Relaxed point defects in SrZrO3 (Pnma)

Each is one defect in a periodic cell, named by the atoms that it adds and removes. Nearby atoms may have rearranged, and its site needn't be the most stable one. Unless it was free, the lattice is the bulk crystal's, which may come from another functional.

One O vacancy (O47Sr16Zr16, charge +1, atomic moments summing to 0.3 μB), loosely relaxed in r2SCAN:
79
Lattice="0 0 11.5889 -5.8396 -8.2084 5.7944 5.8396 -8.2084 5.7944" pbc="T T T"
Zr -2.914 -4.109 2.907
Zr 2.923 -4.119 2.907
Sr -0.191 -2.052 2.949
O 1.281 -3.759 4.162
O -1.643 -3.768 4.535
O -0.08 -6.157 5.342
Zr 5.835 -8.202 5.799
Sr -2.747 -6.157 5.823
Zr 0 -4.107 5.792
Sr 3.073 -6.156 5.853
O 0.115 -2.049 6.216
O 1.635 -7.879 7.066
O -4.21 -7.811 7.098
O 1.634 -4.434 7.066
O 4.549 -7.888 7.422
O -1.297 -7.826 7.429
O -1.298 -4.487 7.427
O -2.806 -10.25 8.224
O 3.003 -10.263 8.278
Sr -0.119 -10.297 8.723
Zr -2.919 -8.302 8.654
Zr 2.914 -8.207 8.692
Sr 0.189 -6.156 8.662
Zr 2.913 -4.107 8.692
Sr -0.121 -2.018 8.723
O 2.83 -6.157 9.126
O -4.551 -8.462 9.937
O 1.285 -11.999 9.975
O 1.271 -8.548 9.957
O 1.271 -3.766 9.957
O -1.638 -11.956 10.318
O -1.672 -8.47 10.319
O 4.201 -8.532 10.321
O -1.672 -3.845 10.318
O -0.141 -14.365 11.149
O -0.089 -6.157 11.178
Sr 2.75 -10.233 11.505
Zr -0.004 -12.319 11.593
Sr -3.078 -10.258 11.574
Zr 0.005 -8.209 11.591
Sr 3.085 -6.156 11.625
Zr 0.004 -4.105 11.59
Sr -2.739 -6.156 11.664
O 0.104 -10.263 12.028
O 0.103 -2.05 12.026
O 1.63 -12.712 12.893
O -4.187 -7.886 12.855
O 1.655 -7.883 12.853
O 1.654 -4.429 12.854
O -1.291 -12.633 13.215
O -1.275 -7.888 13.223
O 4.574 -7.884 13.236
O -1.276 -4.426 13.222
O 3.037 -10.272 14.019
O -2.837 -10.259 14.072
Zr 2.92 -12.22 14.447
Sr 0.159 -6.157 14.432
Sr 0.101 -14.365 14.456
Sr -0.192 -10.26 14.539
Zr -2.914 -8.205 14.496
Zr 2.923 -8.194 14.495
O -3.007 -6.157 14.903
O 2.818 -6.156 14.929
O 1.289 -12.058 15.73
O 1.281 -8.553 15.75
O -4.556 -8.523 15.768
O -1.639 -11.99 16.115
O 4.2 -8.565 16.114
O -1.645 -8.545 16.125
O -0.123 -14.365 16.967
Sr -3.091 -10.289 17.3
Zr 0.002 -16.408 17.389
Zr 0.002 -12.321 17.389
Sr 2.763 -10.265 17.369
Zr -0.001 -8.206 17.38
O 0.115 -10.264 17.805
O 1.652 -12.635 18.649
O -1.266 -12.638 19.03
Sr 0.185 -14.365 20.242
